Relaxed surfaces of Hf6NiAl2 (P-62m)

Miller indices refer to the conventional cell with roughly a = 7.8 Å, c = 3.3 Å. A slab's termination, or an adsorbate's site, needn't be the most stable one. Unless it was free, the lattice is the bulk crystal's, which may come from another functional.

A (11-20) slab (6 Al, 18 Hf and 3 Ni atoms), relaxed in r2SCAN with the first 9 atoms held:
27
Lattice="3.3127 0 0 0 13.5402 0 0 0 25.7861" pbc="T T F"
Hf 1.656 5.056 11.409
Hf 1.656 8.484 11.409
Al 1.656 2.257 12.398
Ni 0 6.77 12.398
Al 1.656 11.283 12.398
Hf 0 0 13.181
Hf 0 4.063 13.961
Hf 0 9.477 13.961
Hf 1.656 6.77 14.377
Hf 1.656 1.667 7.695
Hf 1.656 11.873 7.695
Ni 0 0 8.423
Al 1.656 4.527 8.504
Al 1.656 9.014 8.504
Hf 0 6.77 9.285
Hf 0 2.674 10.042
Hf 0 10.867 10.042
Hf 1.656 0 10.493
Hf 1.656 1.713 15.296
Hf 1.656 11.827 15.296
Ni 0 0 16.279
Al 1.656 4.514 16.31
Al 1.656 9.026 16.31
Hf 0 6.77 16.956
Hf 0 2.633 17.747
Hf 0 10.907 17.747
Hf 1.656 0 18.203

A (10-10) slab (4 Al, 12 Hf and 2 Ni atoms), relaxed in r2SCAN:
18
Lattice="3.3127 0 0 0 7.8174 0 0 0 27.1848" pbc="T T F"
Hf 0 6.261 7.583
Al 1.656 3.922 7.953
Hf 1.656 0.899 8.486
Ni 0 0.042 10.192
Hf 0 3.096 10.197
Hf 1.656 5.865 10.21
Hf 1.656 0.991 11.943
Al 1.656 3.92 12.437
Hf 0 6.274 12.922
Hf 0 2.365 14.263
Al 1.656 0.011 14.748
Hf 1.656 4.9 15.242
Hf 1.656 1.956 16.975
Ni 0 3.951 16.993
Hf 0 7.005 16.988
Hf 1.656 4.808 18.699
Al 1.656 0.013 19.232
Hf 0 2.352 19.602

A (11-21) slab (10 Al, 30 Hf and 5 Ni atoms), relaxed in r2SCAN with the first 13 atoms held:
45
Lattice="8.4903 0 0 -2.3064 8.1711 0 0 0 26.3722" pbc="T T F"
Al 6.83 5.285 11.291
Al 3.231 8.009 11.291
Hf 1.028 1.358 12.57
Ni 2.585 3.416 12.554
Hf 5.317 7.025 13.06
Hf 5.053 3.837 13.178
Hf 2.32 5.906 13.178
Hf 4.024 0.831 13.565
Hf -0.293 4.099 13.565
Al 6.83 1.546 13.818
Al -0.368 6.993 13.818
Hf 2.32 3.066 15.097
Ni 3.877 5.123 15.081
Hf 4.669 6.17 7.639
Ni 6.182 8.168 7.603
Hf 2.488 0.459 8.218
Hf -0.234 2.52 8.218
Hf 2.758 3.644 8.196
Hf 5.697 0.749 8.63
Hf -0.827 5.686 8.63
Al 5.589 3.632 8.7
Al 1.977 6.365 8.7
Ni 1.28 1.692 10.022
Hf 5.905 7.803 9.995
Hf 3.997 5.281 10.428
Hf 3.759 2.124 10.602
Hf 1.023 4.194 10.602
Hf 6.869 2.355 10.956
Hf 0.4 7.25 10.956
Hf 0.472 0.623 15.657
Hf 6.333 5.574 15.75
Hf 3.644 7.609 15.75
Hf 5.396 2.576 16.109
Hf 1.013 5.893 16.109
Al 3.286 0.578 16.379
Al -0.337 3.319 16.379
Hf 3.532 4.667 17.532
Ni 5.12 6.765 17.724
Hf 1.683 2.224 18.048
Hf 7.227 1.118 18.148
Hf -0.887 7.26 18.148
Hf 6.481 4.264 18.469
Hf 2.343 7.395 18.469
Al 4.464 2.048 18.796
Al 0.759 4.853 18.796

A (21-30) slab (8 Al, 24 Hf and 4 Ni atoms), relaxed in r2SCAN with the first 16 atoms held:
36
Lattice="3.3127 0 0 0 20.6829 0 0 0 24.3825" pbc="T T F"
Hf 0 16.25 10.229
Hf 1.656 1.496 10.469
Al 1.656 4.432 10.912
Hf 1.656 13.67 11.149
Hf 1.656 18.813 11.117
Hf 0 6.796 11.254
Hf 0 10.933 11.252
Ni 0 0 11.765
Al 1.656 16.251 12.618
Hf 0 2.954 12.788
Hf 1.656 8.883 13.028
Al 1.656 11.819 13.471
Hf 1.656 0.374 13.708
Hf 1.656 5.517 13.676
Hf 0 14.183 13.813
Hf 0 18.32 13.811
Al 1.656 1.555 7.554
Hf 0 8.775 7.812
Hf 1.656 14.763 8.137
Al 1.656 17.774 8.354
Hf 1.656 11.331 8.611
Hf 0 3.582 8.715
Hf 1.656 6.322 8.678
Hf 0 20.155 8.68
Ni 0 13.258 9.157
Al 1.656 8.862 10.132
Ni 0 7.391 14.339
Al 1.656 2.971 15.171
Hf 0 10.344 15.314
Hf 1.656 16.191 15.524
Al 1.656 19.23 16.048
Hf 0 0.909 16.23
Hf 1.656 7.738 16.227
Hf 1.656 12.908 16.156
Hf 0 5.075 16.253
Ni 0 14.712 16.781

A (0001) slab (8 Al, 24 Hf and 4 Ni atoms), relaxed in r2SCAN with the first 18 atoms held:
36
Lattice="7.8174 0 0 -3.9087 6.7701 0 0 0 26.5943" pbc="T T F"
Hf 1.979 0 10.813
Hf -0.99 1.714 10.813
Al 3.909 2.257 10.813
Al 0 4.513 10.813
Hf 2.919 5.056 10.813
Ni 0 0 12.469
Hf 4.691 0 12.469
Hf 1.563 2.707 12.469
Hf -2.346 4.063 12.469
Hf 1.979 0 14.125
Hf -0.99 1.714 14.125
Al 3.909 2.257 14.125
Al 0 4.513 14.125
Hf 2.919 5.056 14.125
Ni 0 0 15.782
Hf 4.691 0 15.782
Hf 1.563 2.707 15.782
Hf -2.346 4.063 15.782
Hf 2.075 0 7.607
Hf -1.038 1.797 7.607
Hf 2.871 4.973 7.607
Al 3.909 2.257 7.652
Al 0 4.513 7.652
Ni 0 0 8.946
Hf 4.713 0 9.188
Hf 1.552 2.688 9.188
Hf -2.357 4.082 9.188
Hf 2.001 0 17.381
Hf -1.001 1.733 17.381
Hf 2.908 5.037 17.381
Al 3.909 2.257 17.474
Al 0 4.513 17.474
Hf 4.84 0 18.898
Hf 1.489 2.578 18.898
Hf -2.42 4.192 18.898
Ni 0 0 19.013

A (20-21) slab (10 Al, 30 Hf and 5 Ni atoms), relaxed in r2SCAN with the first 16 atoms held:
45
Lattice="7.8174 0 0 3.9087 9.4725 0 0 0 26.1281" pbc="T T F"
Hf 1.979 1.158 11.525
Hf 5.472 7.538 12.235
Al 3.909 5.088 12.315
Hf 4.691 2.317 12.709
Ni 7.817 2.317 12.709
Hf 6.828 4.7 12.694
Hf 10.737 9.406 12.724
Al 7.817 9.018 13.104
Hf 9.381 6.569 13.183
Hf 1.979 3.475 13.893
Hf 1.563 0.382 14.603
Al 3.909 7.405 14.682
Hf 6.828 2.25 15.092
Hf 4.691 4.634 15.077
Ni 7.817 4.634 15.077
Hf 6.828 7.017 15.062
Al 3.851 0.641 7.656
Hf 5.526 2.97 7.677
Ni 3.762 7.149 8.038
Hf 6.746 0.175 8.087
Hf 2.938 4.765 8.086
Hf 8.723 7.304 8.084
Al 7.865 4.56 8.426
Hf 1.503 2.028 8.603
Hf 5.874 8.342 9.211
Hf 5.431 5.166 9.806
Al 3.915 2.721 9.959
Hf 6.827 2.404 10.308
Hf 2.927 7.074 10.332
Hf 8.596 9.393 10.326
Ni 3.921 9.463 10.343
Al 7.801 6.64 10.694
Hf 9.435 4.197 10.797
Al 3.899 1.849 15.43
Hf 9.387 8.933 15.584
Hf 9.807 5.741 16.298
Hf 1.523 2.59 16.806
Al 0.048 0.105 17.054
Hf 6.787 4.479 17.349
Hf 4.72 6.787 17.313
Hf 6.906 9.289 17.35
Ni 7.735 6.905 17.386
Hf 5.496 1.581 17.724
Al 3.868 3.968 17.772
Hf 9.684 8.016 18.398

A (21-31) slab (12 Al, 36 Hf and 6 Ni atoms), relaxed in r2SCAN with the first 18 atoms held:
54
Lattice="8.4903 0 0 -1.0139 10.197 0 0 0 26.3405" pbc="T T F"
Hf 4.024 5.903 11.551
Hf 0.425 7.943 11.55
Al 3.231 8.699 11.618
Hf 1.028 4.848 11.943
Ni 1.292 2.281 11.956
Al 6.83 6.06 12.293
Hf 8.225 0.291 12.481
Hf 3.761 2.844 12.455
Hf 6.904 3.193 12.765
Hf 2.732 0.027 13.575
Al 5.538 0.783 13.643
Hf 5.317 8.184 13.576
Ni 2.585 4.562 13.981
Hf 2.32 7.129 13.968
Al -0.368 8.341 14.318
Hf 1.028 2.572 14.506
Hf 5.053 5.125 14.48
Hf -0.293 5.474 14.79
Hf 1.471 1.539 7.717
Hf 6.533 3.467 7.677
Al 0.836 4.42 7.789
Hf 6.995 0.406 8.035
Ni 6.064 7.904 8.014
Al 4.35 1.633 8.233
Hf 4.575 5.901 8.494
Hf 0.141 8.52 8.501
Hf 3.395 8.933 8.799
Hf 7.487 5.668 9.519
Al 1.895 6.404 9.482
Hf 2.761 3.542 9.61
Hf -0.256 2.585 9.926
Ni -1.009 10.174 9.957
Al 5.523 3.751 10.285
Hf 2.471 0.528 10.379
Hf 5.888 8.172 10.426
Hf 5.598 0.865 10.716
Hf 7.664 0.315 15.636
Hf 4.066 2.329 15.63
Al 6.849 3.076 15.656
Ni 3.889 6.811 16.006
Hf 3.617 9.403 15.996
Al 1.952 0.438 16.307
Hf 2.298 4.855 16.614
Hf 6.359 7.432 16.57
Hf 1.016 7.838 16.865
Hf 5.254 4.528 17.481
Hf 0.4 2.45 17.563
Al -0.444 5.249 17.697
Hf 5.933 1.447 17.914
Ni 5.063 9.152 18.075
Al 3.194 2.673 18.39
Hf 3.519 7.117 18.38
Hf -0.92 9.656 18.407
Hf 2.352 9.991 18.633
